Relaxed structures: P-6m2 WN(0001) on R-3c CaCO3(0001)

6 cells of WN(0001) on 2 of CaCO3(0001), with [10-10] along [11-20]; the film is strained by +1.6% and +1.6% in the plane and −1.0% along its normal. The learned potential PET-MAD placed the film on the substrate, for up to three pairs of terminations. DFT then relaxed up to 6 Å on each side of the interface, with the rest of the substrate held and the rest of the film rigid, and the same atoms of each slab alone.

The interface (14 C, 14 Ca, 24 N, 42 O and 24 W atoms), relaxed in r2SCAN+rVV10:
118
Lattice="-2.5032 4.3357 0 -7.5096 -4.3357 0 0 0 44.8" pbc="T T F"
O -6.296 1.671 7.022
O -7.723 -0.042 7.135
C -7.487 1.228 7.118
O -5.986 -2.305 7.308
Ca -5.353 -0.203 8.079
Ca -7.192 -4.101 8.335
O -1.798 -0.315 9.281
C -2.506 -1.393 9.442
O -4.446 1.788 9.459
O -8.847 -1.484 9.608
O -3.778 -1.274 9.622
C -7.573 -1.455 9.803
O -6.941 -0.341 9.811
O -6.945 -2.558 9.968
Ca -2.572 1.363 10.936
Ca -4.93 -2.81 11.081
O -5.652 -1.118 12.443
O -8.722 0 12.443
C -5.006 0 12.443
O -3.716 0 12.443
C 0 0 12.443
O -5.652 1.118 12.443
O -0.645 1.118 12.443
O -3.149 3.218 12.443
Ca -7.51 -1.445 13.841
Ca -2.503 -1.445 13.841
O -6.297 -2.89 15.24
C -5.006 -2.89 15.24
O -4.361 -1.773 15.24
O -6.864 0.327 15.24
O -1.858 0.327 15.24
O -3.794 1.445 15.24
C -2.503 1.445 15.24
O -1.858 2.563 15.24
Ca -5.006 0 16.638
Ca 0 0 16.638
O -8.155 -2.563 18.037
C -7.51 -1.445 18.037
O -6.219 -1.445 18.037
C -2.503 -1.445 18.037
O -8.155 -0.327 18.037
O -3.149 -0.327 18.037
O -5.652 1.773 18.037
O -3.716 2.89 18.037
Ca -5.006 -2.89 19.435
Ca -2.503 1.445 19.435
O -6.939 -3.172 20.764
O -4.351 -1.152 20.814
O -9.337 -1.066 20.834
O -6.235 0.033 20.774
C -4.955 -0.017 20.837
O -1.307 -0.048 20.84
C -0.017 0.02 20.816
O -4.261 1.064 20.94
Ca -7.431 -1.355 22.232
Ca -5.041 2.833 22.232
C -5.043 -2.851 23.55
O -8.339 0.481 23.462
O -1.232 1.586 23.462
O -5.494 -1.643 23.57
O -6.262 1.305 23.562
C -2.449 1.321 23.703
O -3.355 2.231 23.768
O -2.772 0.085 23.949
Ca -0.235 -0.062 24.893
Ca -4.891 0.146 25.024
O -6.817 -2.592 25.967
O -8.841 -1.517 25.959
O -6.925 -0.297 25.965
C -7.517 -1.475 26.27
W -6.708 -2.889 28.003
W -6.7 0.035 27.978
W -1.767 2.852 27.969
W -1.746 -0.06 28.148
W -4.224 1.444 28.14
W -4.154 -1.449 28.163
N -9.994 -0.005 29.433
N -7.554 -1.453 29.462
N -5.132 -0.026 29.506
N -7.587 1.386 29.456
N -2.488 1.499 29.517
N -5.03 2.849 29.568
W -6.726 -2.894 30.881
W -4.247 -1.443 30.875
W -6.742 -0.031 30.888
W -1.698 0.026 30.867
W -4.194 1.404 30.863
W -1.681 2.9 30.887
N -5.043 -2.892 32.316
N -7.55 -1.455 32.333
N -5.043 -0.014 32.312
N -0.052 -0.01 32.312
N -2.541 1.432 32.315
N -5.04 2.869 32.324
W -6.718 -2.896 33.73
W -4.215 -1.451 33.73
W -6.718 -0.006 33.73
W -1.712 -0.006 33.73
W -4.215 1.44 33.73
W -1.712 2.885 33.73
N -5.049 -2.896 35.077
N -7.552 -1.451 35.077
N -2.546 -1.451 35.077
N -5.049 -0.006 35.077
N -0.042 -0.006 35.077
N -2.546 1.439 35.077
W -6.717 -2.895 36.625
W -4.214 -1.45 36.625
W -6.717 -0.005 36.625
W -1.711 -0.005 36.625
W -4.214 1.44 36.625
W -1.711 2.885 36.625
N -5.049 -2.893 37.733
N -7.552 -1.448 37.733
N -2.546 -1.447 37.733
N -5.049 -0.002 37.733
N -0.043 -0.002 37.733
N -2.546 1.443 37.733

The strained slab of P-6m2 WN(0001) alone (24 N and 24 W atoms), relaxed in r2SCAN+rVV10:
48
Lattice="-2.5032 4.3357 0 -7.5096 -4.3357 0 0 0 23.04" pbc="T T F"
W -6.674 -2.892 6.705
W -4.171 -1.447 6.705
W -6.674 -0.002 6.705
W -1.668 -0.002 6.705
W -4.171 1.444 6.705
W -1.667 2.889 6.705
N -5.006 -2.889 8.103
N -7.51 -1.444 8.103
N -2.503 -1.444 8.103
N -5.007 0.002 8.103
N 0 0.001 8.103
N -2.503 1.447 8.103
W -6.678 -2.884 9.478
W -4.175 -1.439 9.478
W -6.678 0.006 9.478
W -1.672 0.006 9.478
W -4.175 1.451 9.478
W -1.672 2.896 9.478
N -7.508 -1.448 10.928
N -5.004 -0.003 10.928
N -7.508 1.442 10.928
N -2.501 1.442 10.928
N -5.004 2.888 10.928
N -2.501 4.333 10.928
W -6.676 -2.889 12.333
W -4.173 -1.444 12.333
W -6.676 0.002 12.333
W -1.67 0.002 12.333
W -4.173 1.447 12.333
W -1.67 2.892 12.333
N -5.006 -2.889 13.679
N -7.51 -1.444 13.679
N -2.503 -1.444 13.679
N -5.006 0.001 13.679
N 0 0.001 13.679
N -2.503 1.447 13.679
W -6.675 -2.888 15.228
W -9.178 -1.443 15.228
W -4.171 -1.443 15.228
W -6.675 0.002 15.228
W -1.668 0.002 15.228
W -4.171 1.448 15.228
N -7.51 -4.331 16.335
N -5.007 -2.885 16.335
N -7.51 -1.44 16.335
N -2.503 -1.44 16.335
N -5.007 0.005 16.335
N -2.503 1.45 16.335

The strained slab of P-6m2 WN(0001) alone (24 N and 24 W atoms), relaxed in r2SCAN+rVV10:
48
Lattice="-2.5032 4.3357 0 -7.5096 -4.3357 0 0 0 23.04" pbc="T T F"
N -6.906 -3.063 6.72
N -4.403 -1.617 6.721
N -6.906 -0.172 6.721
N -1.9 -0.172 6.721
N -4.403 1.274 6.721
N -1.899 2.718 6.72
W -7.75 -1.599 7.817
W -5.247 -0.154 7.818
W -7.75 1.292 7.818
W -2.744 1.291 7.817
W -5.247 2.737 7.818
W -2.744 4.182 7.817
N -6.921 -3.035 9.35
N -4.418 -1.59 9.35
N -6.921 -0.145 9.35
N -1.915 -0.145 9.35
N -4.418 1.301 9.35
N -1.915 2.745 9.35
W -5.255 -3.031 10.707
W -7.758 -1.586 10.707
W -2.752 -1.586 10.707
W -5.255 -0.141 10.707
W -0.248 -0.141 10.707
W -2.752 1.304 10.707
N -6.925 -3.028 12.111
N -4.422 -1.583 12.111
N -6.925 -0.138 12.111
N -1.919 -0.138 12.111
N -4.422 1.308 12.111
N -1.919 2.753 12.111
W -5.251 -3.023 13.56
W -7.754 -1.577 13.56
W -2.748 -1.577 13.56
W -5.251 -0.132 13.56
W -0.245 -0.132 13.56
W -2.748 1.313 13.56
N -6.921 -3.024 14.91
N -4.417 -1.579 14.91
N -6.921 -0.134 14.91
N -1.914 -0.134 14.91
N -4.417 1.311 14.91
N -1.914 2.757 14.91
W -5.249 -3.026 16.332
W -7.752 -1.581 16.332
W -2.745 -1.581 16.332
W -5.249 -0.135 16.332
W -0.242 -0.135 16.332
W -2.746 1.31 16.332

The interface (14 C, 14 Ca, 24 N, 42 O and 24 W atoms), relaxed in r2SCAN+rVV10:
118
Lattice="-2.5032 4.3357 0 -7.5096 -4.3357 0 0 0 44.8" pbc="T T F"
O -6.296 1.671 7.031
O -7.723 -0.042 7.144
C -7.487 1.228 7.127
O -5.986 -2.305 7.316
Ca -5.353 -0.203 8.087
Ca -7.192 -4.101 8.344
O -1.798 -0.315 9.289
C -2.506 -1.393 9.451
O -4.446 1.788 9.467
O -8.847 -1.484 9.617
O -3.778 -1.274 9.631
C -7.573 -1.455 9.812
O -6.941 -0.341 9.82
O -6.945 -2.558 9.976
Ca -2.572 1.363 10.945
Ca -4.93 -2.81 11.09
O -5.652 -1.118 12.451
O -8.722 0 12.451
C -5.006 0 12.451
O -3.716 0 12.451
C 0 0 12.451
O -5.652 1.118 12.451
O -0.645 1.118 12.451
O -3.149 3.218 12.451
Ca -7.51 -1.445 13.85
Ca -2.503 -1.445 13.85
O -6.297 -2.89 15.248
C -5.006 -2.89 15.248
O -4.361 -1.773 15.248
O -6.864 0.327 15.248
O -1.858 0.327 15.248
O -3.794 1.445 15.248
C -2.503 1.445 15.248
O -1.858 2.563 15.248
Ca -5.006 0 16.647
Ca 0 0 16.647
O -8.155 -2.563 18.046
C -7.51 -1.445 18.046
O -6.219 -1.445 18.046
C -2.503 -1.445 18.046
O -8.155 -0.327 18.046
O -3.149 -0.327 18.046
O -5.652 1.773 18.046
O -3.716 2.89 18.046
Ca -5.006 -2.89 19.444
Ca -2.503 1.445 19.444
O -6.983 -3.197 20.657
O -9.31 -1.078 20.736
O -1.304 -0.126 20.706
C -2.529 4.316 20.705
O -4.261 -1.078 20.792
O -6.227 -0.02 20.824
C -4.943 0.009 20.887
O -4.319 1.129 21.035
Ca -7.563 -1.528 22.157
Ca -2.445 -1.314 22.388
O -5.497 -1.662 23.257
O -8.221 0.459 23.269
O -1.324 1.096 23.301
C -4.984 -2.834 23.412
C -2.525 1.317 23.709
O -6.231 1.414 23.7
O -3.026 2.504 23.703
O -3.238 0.302 24.076
Ca -5.289 -0.235 25.046
Ca -9.748 0.008 25.072
O -8.647 -2.204 25.802
O -6.413 -2.238 25.758
C -7.528 -1.589 25.817
O -7.492 -0.299 25.81
N -7.629 -1.695 28.245
N -5.125 -0.261 28.154
N -7.628 1.191 28.21
N -2.621 1.186 28.187
N -5.123 2.627 28.17
N -2.618 4.087 28.166
W -5.969 -1.681 29.309
W -8.477 -0.23 29.31
W -3.463 -0.238 29.28
W -5.971 1.207 29.285
W -0.968 1.209 29.308
W -3.465 2.655 29.286
N -7.648 -1.668 30.842
N -5.143 -0.226 30.801
N -7.648 1.221 30.829
N -2.642 1.222 30.814
N -5.143 2.665 30.804
N -2.641 4.11 30.808
W -5.979 -1.664 32.183
W -8.486 -0.22 32.185
W -3.478 -0.222 32.171
W -5.978 1.226 32.175
W -0.977 1.224 32.181
W -3.479 2.67 32.174
N -7.651 -1.663 33.582
N -5.148 -0.217 33.582
N -7.651 1.228 33.582
N -2.644 1.228 33.582
N -5.147 2.673 33.582
N -2.644 4.118 33.582
W -5.977 -1.657 35.031
W -8.48 -0.212 35.031
W -3.473 -0.212 35.031
W -5.977 1.233 35.031
W -0.97 1.233 35.031
W -3.473 2.678 35.031
N -7.646 -1.659 36.381
N -5.143 -0.214 36.381
N -7.646 1.232 36.381
N -2.639 1.232 36.381
N -5.143 2.677 36.381
N -2.639 4.122 36.381
W -5.974 -1.66 37.802
W -8.477 -0.215 37.802
W -3.471 -0.215 37.802
W -5.974 1.23 37.802
W -0.968 1.23 37.802
W -3.471 2.675 37.802
